Crystal record: LaIrSbO6 (P-31m)

LaIrSbO6 was built from LaIrSbO6 (P312; itself a constructed crystal) by rearranging the Sb and Ir atoms into a pattern of space group P-31m.

Method
VASP relaxed the cell in r2SCAN, with PBE PAW potentials (O, Sb, La, Ir), a 520 eV cutoff, Gaussian smearing of 0.1 eV. A copy was also relaxed with PBEsol (VASP) and the machine-learned potential MACE-MPA-0.

Computing times, on virtual CPUs of a shared Intel Xeon server
Method | k-points | One run
r2SCAN (VASP) | 7×7×3 | not given
r2SCAN (GPAW) | 7×7×3 | 42 min on 8 CPUs
PBEsol (VASP) | 7×7×3 | not given
MS1 (VASP) | 7×7×3 | not given
HSE06 (VASP) | 4×4×2 | not given
MACE-MPA-0 | n/a | under 1 s on 1 CPU
One run is the wall time to compute the 18-atom cell from scratch, at fixed geometry with those k-points, plus any analysis of its bands, orbitals and charges, which differs between methods.

r2SCAN often misses the gap of magnetic compounds like this one. Bulk LaIrSbO6 (P-31m order) was computed with parallel spins. At its relaxed geometry under PBEsol, one antiparallel start ends about 25 meV per magnetic atom higher, and no other order was tried.

Properties
Property | Method and value
Formation energy (eV/atom) | r2SCAN gives −1.988, PBEsol gives −1.849, MACE-MPA-0 gives −1.967
Spin moment per atom (μB) | r2SCAN gives 0.11, PBEsol gives 0.11
Volume per atom (Å³) | r2SCAN gives 14.09, PBEsol gives 13.95, MACE-MPA-0 gives 14.37
Bulk modulus (GPa) | MACE-MPA-0 gives 118

It has no band gap in r2SCAN, and the states at the Fermi level are mainly Ir d and O p.

Stability
At 0 K, MACE-MPA-0 finds no imaginary vibration in a supercell of 72 atoms. In r2SCAN another ordering, of space group P312, lies 32 meV/atom lower.

Structure
data_LaIrSbO6
_symmetry_space_group_name_H-M 'P-31m'
_symmetry_Int_Tables_number 162
_cell_length_a 5.299
_cell_length_b 5.299
_cell_length_c 10.425
_cell_angle_alpha 90
_cell_angle_beta 90
_cell_angle_gamma 120
loop_
_atom_site_label
_atom_site_fract_x
_atom_site_fract_y
_atom_site_fract_z
O1 0 0.6269 0.1052
O2 0 0.3664 0.3944
Sb1 0.3333 0.6667 0
Ir1 0.3333 0.6667 0.5
La1 0 0 0.2746